Relaxed surfaces of NdZnGe (P63/mmc)

Miller indices refer to the conventional cell with roughly a = 4.3 Å, c = 16.5 Å. A slab's termination, or an adsorbate's site, needn't be the most stable one. Unless it was free, the lattice is the bulk crystal's, which may come from another functional.

A (10-14) slab (12 Ge, 12 Nd and 12 Zn atoms), relaxed in RPBE:
36
Lattice="4.3326 0 0 0 22.5216 0 0 0 22.421" pbc="T T F"
Zn 2.166 4.185 8.004
Ge 0 9.57 8.023
Ge 2.166 15.226 8.059
Zn 0 20.943 8.065
Nd 0 17.396 8.421
Nd 2.166 0.634 8.476
Nd 0 6.345 8.451
Nd 2.166 11.776 8.511
Ge 2.166 19.736 8.59
Ge 0 3.031 8.806
Zn 0 14.272 8.85
Zn 2.166 8.817 9.054
Zn 0 1.328 10.66
Ge 2.166 6.918 10.718
Ge 0 12.65 10.818
Zn 2.166 18.399 10.76
Nd 0 20.666 11.115
Nd 2.166 3.759 11.21
Nd 2.166 15.02 11.21
Nd 0 9.375 11.306
Ge 0 17.39 11.603
Ge 2.166 0.601 11.703
Zn 2.166 11.642 11.661
Zn 0 6.191 11.761
Zn 2.166 21.223 13.367
Ge 0 4.488 13.615
Zn 0 15.769 13.571
Ge 2.166 10.304 13.831
Nd 2.166 6.885 13.945
Nd 2.166 18.264 13.91
Nd 0 1.174 13.97
Nd 0 12.644 14
Zn 2.166 3.334 14.417
Zn 0 9.097 14.356
Ge 2.166 14.814 14.361
Ge 0 20.471 14.398

A (10-14) slab with O added as an adsorbate (24 Ge, 24 Nd, 1 O and 24 Zn atoms), relaxed in RPBE with the first 40 atoms held:
73
Lattice="8.6652 0 0 0 22.5216 0 0 0 22.421" pbc="T T F"
Zn 2.166 4.185 6.754
Zn 6.499 4.185 6.754
Ge 0 9.57 6.773
Ge 4.333 9.57 6.773
Ge 2.166 15.226 6.809
Ge 6.499 15.226 6.809
Zn 0 20.943 6.815
Zn 4.333 20.943 6.815
Nd 2.166 0.634 7.226
Nd 6.499 0.634 7.226
Nd 0 6.345 7.201
Nd 4.333 6.345 7.201
Nd 0 17.396 7.171
Nd 4.333 17.396 7.171
Nd 2.166 11.776 7.261
Nd 6.499 11.776 7.261
Ge 2.166 19.736 7.34
Ge 6.499 19.736 7.34
Ge 0 3.031 7.556
Ge 4.333 3.031 7.556
Zn 0 14.272 7.6
Zn 4.333 14.272 7.6
Zn 2.166 8.817 7.804
Zn 6.499 8.817 7.804
Zn 0 1.328 9.41
Zn 4.333 1.328 9.41
Ge 2.166 6.918 9.468
Ge 6.499 6.918 9.468
Zn 2.166 18.399 9.51
Zn 6.499 18.399 9.51
Ge 0 12.65 9.568
Ge 4.333 12.65 9.568
Nd 0 20.666 9.865
Nd 4.333 20.666 9.865
Nd 2.166 3.759 9.96
Nd 6.499 3.759 9.96
Nd 2.166 15.02 9.96
Nd 6.499 15.02 9.96
Nd 0 9.375 10.056
Nd 4.333 9.375 10.056
Ge 2.166 0.571 10.41
Ge 6.499 0.602 10.449
Zn 2.166 11.659 10.422
Zn 6.499 11.667 10.426
Ge 4.335 17.399 10.354
Ge 8.663 17.399 10.354
Zn 0.009 6.185 10.511
Zn 4.324 6.186 10.511
Zn 2.166 21.142 12.049
Zn 6.499 21.268 12.152
Zn 4.338 15.771 12.308
Zn 8.66 15.771 12.308
Ge 4.404 4.491 12.375
Ge 8.593 4.491 12.376
Ge 2.166 10.32 12.584
Ge 6.499 10.311 12.576
Nd 2.167 6.93 12.67
Nd 6.499 6.922 12.681
Nd 2.166 18.239 12.663
Nd 6.499 18.269 12.657
Nd 0.001 12.658 12.754
Nd 4.332 12.658 12.754
Nd 0.22 1.173 12.862
Nd 4.111 1.173 12.862
Zn 0.001 9.116 13.121
Zn 4.331 9.116 13.121
Ge 2.166 14.83 13.114
Ge 6.499 14.818 13.115
Ge 4.336 20.441 13.131
Ge 8.662 20.441 13.131
Zn 2.166 3.729 13.209
Zn 6.499 3.181 13.261
O 2.166 1.829 13.81

A (10-14) slab (24 Ge, 24 Nd and 24 Zn atoms), relaxed in RPBE with the first 40 atoms held:
72
Lattice="8.6652 0 0 0 22.5216 0 0 0 22.421" pbc="T T F"
Zn 2.166 4.185 6.754
Zn 6.499 4.185 6.754
Ge 0 9.57 6.773
Ge 4.333 9.57 6.773
Ge 2.166 15.226 6.809
Ge 6.499 15.226 6.809
Zn 0 20.943 6.815
Zn 4.333 20.943 6.815
Nd 2.166 0.634 7.226
Nd 6.499 0.634 7.226
Nd 0 6.345 7.201
Nd 4.333 6.345 7.201
Nd 0 17.396 7.171
Nd 4.333 17.396 7.171
Nd 2.166 11.776 7.261
Nd 6.499 11.776 7.261
Ge 2.166 19.736 7.34
Ge 6.499 19.736 7.34
Ge 0 3.031 7.556
Ge 4.333 3.031 7.556
Zn 0 14.272 7.6
Zn 4.333 14.272 7.6
Zn 2.166 8.817 7.804
Zn 6.499 8.817 7.804
Zn 0 1.328 9.41
Zn 4.333 1.328 9.41
Ge 2.166 6.918 9.468
Ge 6.499 6.918 9.468
Zn 2.166 18.399 9.51
Zn 6.499 18.399 9.51
Ge 0 12.65 9.568
Ge 4.333 12.65 9.568
Nd 0 20.666 9.865
Nd 4.333 20.666 9.865
Nd 2.166 3.759 9.96
Nd 6.499 3.759 9.96
Nd 2.166 15.02 9.96
Nd 6.499 15.02 9.96
Nd 0 9.375 10.056
Nd 4.333 9.375 10.056
Zn 2.166 11.662 10.424
Zn 6.499 11.664 10.426
Ge 0 17.403 10.361
Ge 4.333 17.403 10.361
Ge 2.166 0.604 10.454
Ge 6.499 0.611 10.462
Zn 0 6.18 10.504
Zn 4.333 6.18 10.504
Zn 2.166 21.226 12.121
Zn 6.499 21.224 12.121
Zn 0.001 15.766 12.309
Zn 4.332 15.766 12.309
Ge 4.335 4.498 12.376
Ge 8.663 4.498 12.376
Ge 2.166 10.308 12.575
Ge 6.499 10.301 12.572
Nd 0.002 1.179 12.715
Nd 4.331 1.179 12.715
Nd 2.166 6.89 12.692
Nd 6.499 6.894 12.695
Nd 2.166 18.261 12.661
Nd 6.499 18.26 12.659
Nd 4.337 12.654 12.752
Nd 8.661 12.654 12.752
Zn 0.002 9.099 13.116
Zn 4.331 9.099 13.116
Ge 2.166 14.819 13.115
Ge 6.499 14.821 13.116
Ge 0 20.468 13.143
Ge 4.333 20.468 13.143
Zn 2.166 3.343 13.164
Zn 6.499 3.335 13.167

A (10-14) slab with CO added as an adsorbate (1 C, 24 Ge, 24 Nd, 1 O and 24 Zn atoms), relaxed in RPBE with the first 40 atoms held:
74
Lattice="8.6652 0 0 0 22.5216 0 0 0 22.421" pbc="T T F"
Zn 2.166 4.185 6.754
Zn 6.499 4.185 6.754
Ge 0 9.57 6.773
Ge 4.333 9.57 6.773
Ge 2.166 15.226 6.809
Ge 6.499 15.226 6.809
Zn 0 20.943 6.815
Zn 4.333 20.943 6.815
Nd 2.166 0.634 7.226
Nd 6.499 0.634 7.226
Nd 0 6.345 7.201
Nd 4.333 6.345 7.201
Nd 0 17.396 7.171
Nd 4.333 17.396 7.171
Nd 2.166 11.776 7.261
Nd 6.499 11.776 7.261
Ge 2.166 19.736 7.34
Ge 6.499 19.736 7.34
Ge 0 3.031 7.556
Ge 4.333 3.031 7.556
Zn 0 14.272 7.6
Zn 4.333 14.272 7.6
Zn 2.166 8.817 7.804
Zn 6.499 8.817 7.804
Zn 0 1.328 9.41
Zn 4.333 1.328 9.41
Ge 2.166 6.918 9.468
Ge 6.499 6.918 9.468
Zn 2.166 18.399 9.51
Zn 6.499 18.399 9.51
Ge 0 12.65 9.568
Ge 4.333 12.65 9.568
Nd 0 20.666 9.865
Nd 4.333 20.666 9.865
Nd 2.166 3.759 9.96
Nd 6.499 3.759 9.96
Nd 2.166 15.02 9.96
Nd 6.499 15.02 9.96
Nd 0 9.375 10.056
Nd 4.333 9.375 10.056
Ge 2.17 0.592 10.444
Ge 6.495 0.594 10.446
Zn 2.165 11.639 10.4
Zn 6.504 11.633 10.417
Ge 0.001 17.407 10.36
Ge 4.333 17.409 10.361
Zn 4.329 6.127 10.477
Zn 8.662 6.159 10.486
Zn 2.17 21.219 12.116
Zn 6.498 21.219 12.115
Ge 0.014 4.39 12.262
Zn 0.004 15.777 12.305
Zn 4.335 15.771 12.303
Ge 4.334 4.472 12.375
Ge 2.202 10.339 12.6
Ge 6.51 10.324 12.61
Nd 0.004 1.165 12.716
Nd 4.332 1.168 12.719
Nd 4.346 12.669 12.747
Nd 2.168 18.264 12.663
Nd 6.501 18.263 12.663
Nd 6.497 6.822 12.782
Nd 2.117 6.88 12.767
Nd 0.008 12.675 12.751
Zn 4.353 9.114 13.084
Zn 0.041 9.179 13.073
Ge 2.17 14.834 13.118
Ge 6.504 14.835 13.116
Ge 0.001 20.468 13.147
Ge 4.334 20.463 13.149
Zn 2.175 3.303 13.195
Zn 6.499 3.295 13.177
C 0.145 7.111 14.218
O 7.83 6.974 14.938

A (10-14) slab with CO added as an adsorbate (1 C, 24 Ge, 24 Nd, 1 O and 24 Zn atoms), relaxed in RPBE with the first 40 atoms held:
74
Lattice="8.6652 0 0 0 22.5216 0 0 0 22.421" pbc="T T F"
Zn 2.166 4.185 6.754
Zn 6.499 4.185 6.754
Ge 0 9.57 6.773
Ge 4.333 9.57 6.773
Ge 2.166 15.226 6.809
Ge 6.499 15.226 6.809
Zn 0 20.943 6.815
Zn 4.333 20.943 6.815
Nd 2.166 0.634 7.226
Nd 6.499 0.634 7.226
Nd 0 6.345 7.201
Nd 4.333 6.345 7.201
Nd 0 17.396 7.171
Nd 4.333 17.396 7.171
Nd 2.166 11.776 7.261
Nd 6.499 11.776 7.261
Ge 2.166 19.736 7.34
Ge 6.499 19.736 7.34
Ge 0 3.031 7.556
Ge 4.333 3.031 7.556
Zn 0 14.272 7.6
Zn 4.333 14.272 7.6
Zn 2.166 8.817 7.804
Zn 6.499 8.817 7.804
Zn 0 1.328 9.41
Zn 4.333 1.328 9.41
Ge 2.166 6.918 9.468
Ge 6.499 6.918 9.468
Zn 2.166 18.399 9.51
Zn 6.499 18.399 9.51
Ge 0 12.65 9.568
Ge 4.333 12.65 9.568
Nd 0 20.666 9.865
Nd 4.333 20.666 9.865
Nd 2.166 3.759 9.96
Nd 6.499 3.759 9.96
Nd 2.166 15.02 9.96
Nd 6.499 15.02 9.96
Nd 0 9.375 10.056
Nd 4.333 9.375 10.056
Ge 4.335 17.378 10.345
Ge 8.66 17.394 10.335
Zn 2.167 11.674 10.434
Zn 6.497 11.678 10.441
Ge 2.169 0.612 10.452
Ge 6.497 0.607 10.458
Zn 0 6.184 10.503
Zn 4.332 6.183 10.503
Zn 2.191 21.211 12.082
Zn 6.477 21.196 12.096
Zn 4.318 15.751 12.3
Zn 8.664 15.796 12.333
Ge 4.331 4.492 12.364
Ge 8.664 4.493 12.368
Ge 2.163 10.282 12.561
Ge 6.497 10.281 12.564
Nd 4.33 1.174 12.712
Nd 8.664 1.186 12.707
Nd 2.163 6.879 12.692
Nd 6.499 6.881 12.692
Nd 8.662 12.637 12.749
Nd 6.505 18.241 12.744
Nd 4.326 12.626 12.758
Nd 2.051 18.251 12.771
Zn 4.329 9.081 13.112
Zn 8.664 9.084 13.113
Ge 6.485 14.744 13.059
Ge 2.163 14.76 13.084
Ge 0.014 20.6 13.138
Zn 2.167 3.338 13.167
Zn 6.494 3.338 13.167
Ge 4.328 20.469 13.164
C 0.131 17.989 14.369
O 7.832 17.872 15.065
